Relaxed structures from a DFT study of these cases:
- tricarbonyl(trimethylenemethane)ruthenium adsorbed on a full inhibitor layer of trimethoxy(propyl)silane (bound by Si(nPr)(OMe)3 + H* → SiC5H13O2* + CH4O; 2.0 per nm²) on amorphous WO3 with 4.1 OH per nm² (a model of tungsten's native oxide)
- the reaction O-H* + Ru(tmm)(CO)3 → O-Ru(CO)3(tmm·H)* (Ru(tmm)(CO)3 = tricarbonyl(trimethylenemethane)ruthenium) at a full inhibitor layer of trimethoxy(propyl)silane (bound by Si(nPr)(OMe)3 + H* → SiC5H13O2* + CH4O; 2.0 per nm²) on amorphous WO3 with 4.1 OH per nm² (a model of tungsten's native oxide)
- the reaction [C5H13O2Si]* + Ru(tmm)(CO)3 → [C5H13O2Si]Ru(tmm)(CO)2* + CO (Ru(tmm)(CO)3 = tricarbonyl(trimethylenemethane)ruthenium) at a full inhibitor layer of trimethoxy(propyl)silane (bound by Si(nPr)(OMe)3 + H* → SiC5H13O2* + CH4O; 2.0 per nm²) on amorphous WO3 with 4.1 OH per nm² (a model of tungsten's native oxide)
- the reaction Ru(tmm)(CO)3 → Ru(tmm)(CO)2* + CO (Ru(tmm)(CO)3 = tricarbonyl(trimethylenemethane)ruthenium) at a full inhibitor layer of trimethoxy(propyl)silane (bound by Si(nPr)(OMe)3 + H* → SiC5H13O2* + CH4O; 2.0 per nm²) on amorphous WO3 with 4.1 OH per nm² (a model of tungsten's native oxide)
- tricarbonyl(trimethylenemethane)ruthenium adsorbed on a full inhibitor layer of trimethoxy(propyl)silane (bound by Si(nPr)(OMe)3 + H* → SiC5H13O2* + CH4O; 2.0 per nm²), less one molecule per cell, on amorphous WO3 with 4.1 OH per nm² (a model of tungsten's native oxide)
- the reaction O-H* + Ru(tmm)(CO)3 → O-Ru(CO)3(tmm·H)* (Ru(tmm)(CO)3 = tricarbonyl(trimethylenemethane)ruthenium) at a full inhibitor layer of trimethoxy(propyl)silane (bound by Si(nPr)(OMe)3 + H* → SiC5H13O2* + CH4O; 2.0 per nm²), less one molecule per cell, on amorphous WO3 with 4.1 OH per nm² (a model of tungsten's native oxide)
- the reaction [C5H13O2Si]* + Ru(tmm)(CO)3 → [C5H13O2Si]Ru(tmm)(CO)2* + CO (Ru(tmm)(CO)3 = tricarbonyl(trimethylenemethane)ruthenium) at a full inhibitor layer of trimethoxy(propyl)silane (bound by Si(nPr)(OMe)3 + H* → SiC5H13O2* + CH4O; 2.0 per nm²), less one molecule per cell, on amorphous WO3 with 4.1 OH per nm² (a model of tungsten's native oxide)
- the reaction Ru(tmm)(CO)3 → Ru(tmm)(CO)2* + CO (Ru(tmm)(CO)3 = tricarbonyl(trimethylenemethane)ruthenium) at a full inhibitor layer of trimethoxy(propyl)silane (bound by Si(nPr)(OMe)3 + H* → SiC5H13O2* + CH4O; 2.0 per nm²), less one molecule per cell, on amorphous WO3 with 4.1 OH per nm² (a model of tungsten's native oxide)

They can include metastable forms and reference structures, such as a clean host or a free molecule. Learned potentials proposed many of the starting structures, and made any amorphous part.

A slab (C16H36O81RuSi2W24), relaxed in r2SCAN+rVV10 with the first 41 atoms held:
160
Lattice="13 0 0 -6.5 11.2583 0 0 0 30" pbc="T T F"
O 9.265 6.312 6
O 4.03 7.802 6.834
O 5.083 1.396 6.901
O 6.802 7.093 6.995
W 8.525 6.497 7.505
O 9.619 2.319 7.848
W 5.19 7.299 7.954
O -4.59 11.031 8.09
O 8.461 4.839 8.161
O -3.351 7.589 8.39
W 5.209 1.922 8.495
O -0.436 8.037 8.541
O 4.078 3.421 8.591
O 6.772 2.964 8.651
O 0 2.267 8.779
O 4.562 5.848 8.786
O 1.914 5.646 9.039
W 8.707 3.062 9.056
O 5.324 8.605 9.173
O 6.236 0.538 9.312
O -2.498 9.727 9.434
O 3.776 1.086 9.534
O 7.17 6.813 9.628
W -1.751 8.041 9.59
W 3.143 4.679 9.686
W -3.952 10.958 9.659
O -5.116 9.355 10.006
O -2.032 6.262 10.066
O 8.383 1.628 10.191
O 9.856 3.882 10.182
O 2.038 3.284 10.321
W 0.402 2.379 10.408
O 1.269 0.734 10.642
W 6.707 8.163 10.662
O -0.513 4.042 10.75
W 7.045 0.512 11.014
O 11.819 1.503 11.228
O 2.555 7.682 11.188
O 1.342 10.29 11.179
O 3.686 5.254 11.291
O -0.996 8.367 11.286
O 5.666 9.823 11.32
W -1.929 4.946 11.44
O 5.258 7.297 11.636
O 5.378 0.179 11.755
O -3.493 10.372 11.784
O 9.245 5.729 11.956
O 7.744 7.88 12.181
W 5.096 11.236 12.208
O -0.989 6.101 12.425
W 3.582 7.058 12.382
O 7.288 1.622 12.542
O 3.226 1.652 12.633
O 3.437 11.01 12.728
O 0.591 2.708 12.826
O 10.603 3.748 12.783
W 3.887 0.121 12.952
W -0.682 8.191 13.163
W 8.797 6.785 13.325
O -2.698 7.718 13.303
O 1.034 8.795 13.286
O 3.627 8.494 13.537
O 2.276 6.158 13.616
O -1.356 9.699 13.723
O 6.09 11.253 13.65
O 7.217 5.883 13.91
O 4.566 5.847 14.034
O 5.293 0.947 14.242
O 6.1 3.501 14.227
W 6.791 1.904 14.348
O 2.576 3.579 14.418
W 2.395 9.801 14.41
O 7.912 0.012 14.514
O 8.659 2.868 14.489
W 0.728 3.191 14.497
O 9.672 5.462 14.538
O -3.683 10.877 14.55
W 10.205 3.695 14.693
O -0.79 4.193 14.683
O -0.512 7.173 14.725
O 11.008 1.86 14.78
H -0.775 6.236 14.764
O 8.269 8.145 14.838
W 3.003 5.302 15.122
W 6.062 5.513 15.303
O 3.969 10.508 15.324
O 0.498 1.737 15.498
W -4.632 9.746 15.609
W 11.797 0.473 15.694
O 1.878 8.909 15.787
O 1.269 4.66 15.977
O 6.732 10.425 16.031
O 4.423 4.638 16.067
O 6.065 7.003 16.116
O 6.959 1.891 16.238
H 2.383 7.544 16.202
H -0.502 9.429 16.333
O 2.877 6.688 16.404
H 7.149 3.578 16.506
O 10.317 3.82 16.546
O 7.131 4.562 16.479
H 0.562 5.153 16.456
H -1.438 10.918 16.463
H 4.26 2.043 16.762
C -0.805 10.219 17.019
H -0.03 7.46 17.114
O -3.772 9.536 17.064
H -1.792 7.583 17.205
O 11.46 0.901 17.299
O -0.989 5.66 17.256
H 9.078 6.531 17.54
O 0.365 10.842 17.539
C -0.919 7.056 17.59
Si 6.87 1.192 17.755
C 4.21 1.899 17.847
Si -2.271 4.778 17.842
H -1.394 9.798 17.835
H 3.599 1.019 18.065
H 9.211 1.208 18.317
H 3.742 2.781 18.287
H 0.061 3.24 18.344
C 9.289 5.813 18.345
C 4.796 8.343 18.334
O 5.5 1.749 18.419
H 8.412 5.159 18.359
O 5.552 9.211 18.355
Ru 3.52 6.99 18.612
H 1.051 8.459 18.593
H 8.476 2.741 18.729
H -0.848 7.197 18.67
C 8.32 1.657 18.774
C 4.767 5.588 18.766
H 0.901 5.869 18.962
O -1.797 3.87 19.086
O 5.545 4.792 19.065
C -0.576 3.148 19.23
H 7.985 8.116 19.212
C 1.9 8.412 19.258
H -0.806 2.096 19.386
C 1.764 5.987 19.606
H 2.286 9.373 19.576
C -3.61 6.539 19.694
H -2.741 7.202 19.714
H 7.25 6.715 19.992
C 8.135 7.355 19.98
H -0.039 3.544 20.092
C 2.121 7.281 20.095
C 8.2 1.212 20.24
H 2.026 5.124 20.206
H 7.882 0.165 20.284
H 10.293 0.759 20.548
H 9.551 5.801 20.485
H 7.407 1.789 20.724
C 3.419 7.303 20.73
H 8.202 7.86 20.946
C 9.511 1.378 20.997
H 9.852 2.415 20.96
H 3.814 8.256 21.062
H 3.721 6.445 21.321
H 9.409 1.086 22.044

A slab (C17H36O82RuSi2W24), relaxed in r2SCAN+rVV10 with the first 41 atoms held:
162
Lattice="13 0 0 -6.5 11.2583 0 0 0 30" pbc="T T F"
O 9.265 6.312 6
O 4.03 7.802 6.834
O 5.083 1.396 6.901
O 6.802 7.093 6.995
W 8.525 6.497 7.505
O 9.619 2.319 7.848
W 5.19 7.299 7.954
O -4.59 11.031 8.09
O 8.461 4.839 8.161
O -3.351 7.589 8.39
W 5.209 1.922 8.495
O -0.436 8.037 8.541
O 4.078 3.421 8.591
O 6.772 2.964 8.651
O 0 2.267 8.779
O 4.562 5.848 8.786
O 1.914 5.646 9.039
W 8.707 3.062 9.056
O 5.324 8.605 9.173
O 6.236 0.538 9.312
O -2.498 9.727 9.434
O 3.776 1.086 9.534
O 7.17 6.813 9.628
W -1.751 8.041 9.59
W 3.143 4.679 9.686
W -3.952 10.958 9.659
O -5.116 9.355 10.006
O -2.032 6.262 10.066
O 8.383 1.628 10.191
O 9.856 3.882 10.182
O 2.038 3.284 10.321
W 0.402 2.379 10.408
O 1.269 0.734 10.642
W 6.707 8.163 10.662
O -0.513 4.042 10.75
W 7.045 0.512 11.014
O 11.819 1.503 11.228
O 2.555 7.682 11.188
O 1.342 10.29 11.179
O 3.686 5.254 11.291
O -0.996 8.367 11.286
O 5.671 9.827 11.312
W -1.931 4.948 11.439
O 5.26 7.301 11.635
O 5.387 0.18 11.758
O -3.485 10.368 11.782
O 9.239 5.729 11.969
O 7.739 7.879 12.189
W 5.103 11.235 12.207
O -0.999 6.105 12.431
W 3.575 7.049 12.38
O 7.295 1.651 12.536
O 3.232 1.651 12.598
O 3.442 11.003 12.718
O 0.591 2.648 12.786
O 10.595 3.752 12.792
W 3.883 0.125 12.949
W -0.69 8.193 13.171
W 8.791 6.792 13.334
O -2.707 7.727 13.305
O 1.026 8.8 13.297
O 2.28 6.089 13.519
O 3.604 8.48 13.555
O -1.363 9.706 13.716
O 6.088 11.232 13.656
O 4.581 5.843 14.034
O 7.228 5.906 13.987
O 5.306 0.972 14.212
W 6.816 1.911 14.345
O 2.585 3.549 14.314
O 6.14 3.518 14.27
W 2.395 9.814 14.402
O 7.923 0.039 14.487
W 0.751 3.139 14.458
O 9.693 5.474 14.538
O -3.698 10.9 14.542
O 8.691 2.883 14.579
O -0.728 4.197 14.633
W 10.245 3.72 14.702
O 11.043 1.884 14.783
H -0.721 6.249 14.802
O -0.521 7.201 14.753
O 8.269 8.16 14.853
W 2.988 5.269 15.071
O 3.963 10.536 15.311
W 6.034 5.534 15.352
O 0.528 1.692 15.481
W -4.656 9.768 15.606
W 11.8 0.482 15.702
O 1.869 8.98 15.81
O 1.333 4.516 15.976
O 4.396 4.657 16.083
H 2.2 7.553 16.12
O 6.694 10.4 16.062
H -1.312 10.631 16.097
O 2.694 6.681 16.184
O 5.994 7.023 16.166
O 6.909 1.839 16.252
H 4.479 2.181 16.252
H -0.382 9.156 16.371
O 10.473 3.929 16.544
H 0.611 4.998 16.473
H 7.151 3.616 16.561
O 7.09 4.593 16.568
C -0.821 10.023 16.861
H 3.548 0.858 17.013
H 9.119 6.417 17.1
O -3.81 9.584 17.068
C 4.076 1.796 17.185
O 11.452 0.917 17.305
O -0.624 5.575 17.33
O 0.22 10.741 17.52
H 3.394 2.533 17.603
H -1.563 9.698 17.588
Si 6.666 1.086 17.713
Si -2.093 4.935 17.794
H -0.17 7.549 17.81
C -3.352 6.256 18.048
O 5.128 1.58 18.144
O 4.504 9.081 18.089
C -0.025 6.551 18.219
H -2.815 7.193 18.245
H 8.791 2.052 18.289
H 1.042 6.338 18.292
H 7.097 7.319 18.405
H 1.835 1.02 18.615
C 3.787 8.364 18.58
C 7.983 1.609 18.888
H -0.621 2.445 18.884
H 8.083 5.084 18.976
H 2.408 10.929 19.055
O -1.878 4.085 19.152
C 8.638 6.005 19.177
H -0.468 6.501 19.215
C 7.666 7.168 19.325
H 0.195 3.961 19.353
C 2.122 0.541 19.545
H 7.621 2.413 19.536
C -0.701 3.349 19.49
H 8.206 8.095 19.539
H 2.654 3.19 19.592
C 8.561 0.459 19.728
H -4.715 10.778 19.671
H 10.523 1.308 20.007
H 9.177 5.843 20.114
H 6.957 6.993 20.136
C -1.655 10.362 20.113
Ru 4.277 0.893 20.174
O -1.401 9.237 20.177
H 7.77 0.009 20.333
C 2.89 2.644 20.499
H -0.774 3.068 20.54
C 9.705 0.922 20.616
C 2.327 1.35 20.699
H 10.092 0.101 21.223
C 5.681 1.535 21.245
H 9.379 1.717 21.291
H 3.133 3.249 21.363
C 2.908 0.634 21.81
O 6.446 1.919 22.017
H -3.902 10.868 21.979
H 3.17 1.19 22.702

A slab (C16H36O81RuSi2W24), relaxed in r2SCAN+rVV10 with the first 41 atoms held:
160
Lattice="13 0 0 -6.5 11.2583 0 0 0 30" pbc="T T F"
O 9.265 6.312 6
O 4.03 7.802 6.834
O 5.083 1.396 6.901
O 6.802 7.093 6.995
W 8.525 6.497 7.505
O 9.619 2.319 7.848
W 5.19 7.299 7.954
O -4.59 11.031 8.09
O 8.461 4.839 8.161
O -3.351 7.589 8.39
W 5.209 1.922 8.495
O -0.436 8.037 8.541
O 4.078 3.421 8.591
O 6.772 2.964 8.651
O 0 2.267 8.779
O 4.562 5.848 8.786
O 1.914 5.646 9.039
W 8.707 3.062 9.056
O 5.324 8.605 9.173
O 6.236 0.538 9.312
O -2.498 9.727 9.434
O 3.776 1.086 9.534
O 7.17 6.813 9.628
W -1.751 8.041 9.59
W 3.143 4.679 9.686
W -3.952 10.958 9.659
O -5.116 9.355 10.006
O -2.032 6.262 10.066
O 8.383 1.628 10.191
O 9.856 3.882 10.182
O 2.038 3.284 10.321
W 0.402 2.379 10.408
O 1.269 0.734 10.642
W 6.707 8.163 10.662
O -0.513 4.042 10.75
W 7.045 0.512 11.014
O 11.819 1.503 11.228
O 2.555 7.682 11.188
O 1.342 10.29 11.179
O 3.686 5.254 11.291
O -0.996 8.367 11.286
O 5.672 9.827 11.314
W -1.931 4.949 11.438
O 5.259 7.299 11.634
O 5.386 0.179 11.756
O -3.486 10.369 11.779
O 9.239 5.728 11.966
O 7.738 7.877 12.187
W 5.106 11.236 12.209
O -0.999 6.103 12.432
W 3.576 7.049 12.379
O 7.29 1.651 12.535
O 3.232 1.652 12.602
O 3.445 11.002 12.721
O 0.592 2.657 12.791
O 10.595 3.751 12.791
W 3.883 0.125 12.947
W -0.691 8.191 13.172
W 8.788 6.788 13.334
O -2.709 7.725 13.307
O 1.023 8.804 13.3
O 2.282 6.094 13.525
O 3.601 8.483 13.549
O -1.366 9.704 13.715
O 6.093 11.234 13.657
O 4.58 5.848 14.039
O 7.225 5.902 13.984
O 5.308 0.967 14.209
W 6.815 1.911 14.347
O 6.134 3.516 14.273
O 2.585 3.554 14.33
W 2.397 9.818 14.401
O 7.927 0.044 14.488
W 0.751 3.148 14.462
O 9.689 5.471 14.537
O -3.699 10.894 14.539
O 8.685 2.88 14.576
O -0.735 4.199 14.639
W 10.241 3.716 14.699
O 11.043 1.883 14.782
H -0.727 6.253 14.808
O -0.521 7.203 14.754
O 8.261 8.159 14.843
W 2.99 5.28 15.08
O 3.97 10.538 15.307
W 6.036 5.536 15.356
O 0.53 1.7 15.485
W -4.654 9.763 15.603
W 11.804 0.484 15.702
O 1.878 8.98 15.809
O 1.324 4.534 15.979
H -1.09 10.548 15.99
O 4.397 4.662 16.089
H 2.233 7.572 16.125
O 6.699 10.401 16.068
H 4.467 2.203 16.185
O 2.705 6.686 16.201
O 6.005 7.023 16.171
O 6.897 1.836 16.257
O 10.458 3.922 16.542
H 0.6 5.014 16.472
H 7.155 3.613 16.558
O 7.094 4.591 16.568
H -0.309 9.08 16.58
H 3.544 0.829 16.855
C -0.754 10.023 16.888
C 4.031 1.777 17.083
H 9.083 6.388 17.139
O -3.801 9.564 17.059
O 11.446 0.907 17.305
O -0.651 5.573 17.346
H 3.304 2.48 17.485
H -1.61 9.833 17.531
O 0.233 10.776 17.595
Si 6.612 1.123 17.731
Si -2.114 4.912 17.804
O 5.038 1.565 18.088
C -3.379 6.223 18.08
H 1.012 6.55 18.075
H -0.492 7.5 18.137
C -0.058 6.512 18.276
H -2.844 7.161 18.279
H 1.714 1.098 18.412
H 8.601 2.308 18.43
H 7.086 7.307 18.483
H 0.147 3.607 18.87
C 7.82 1.755 18.97
H 8.056 5.055 19.012
O -1.881 4.042 19.145
H -0.904 2.215 19.2
C 8.624 5.967 19.218
H 2.549 11.252 19.168
C 1.944 0.599 19.347
H -0.218 6.189 19.307
C -0.721 3.262 19.44
C 7.668 7.14 19.392
H -4.934 10.847 19.447
H 2.585 3.227 19.457
H 7.326 2.491 19.613
H 8.224 8.057 19.608
C 8.482 0.661 19.824
C -1.906 10.31 20.023
Ru 4.085 0.859 20.073
H 9.172 5.788 20.146
O -1.688 9.179 20.093
H 6.969 6.966 20.213
H 7.714 0.04 20.293
H 10.145 1.899 20.431
C 2.756 2.658 20.365
C 2.133 1.384 20.52
H -0.504 3.362 20.503
C 9.395 1.252 20.887
C 5.447 1.424 21.235
H 2.983 3.24 21.25
H 9.911 0.47 21.446
C 2.636 0.63 21.643
H 8.824 1.855 21.596
H -4.221 10.875 21.782
O 6.163 1.761 22.073
H 2.88 1.163 22.555
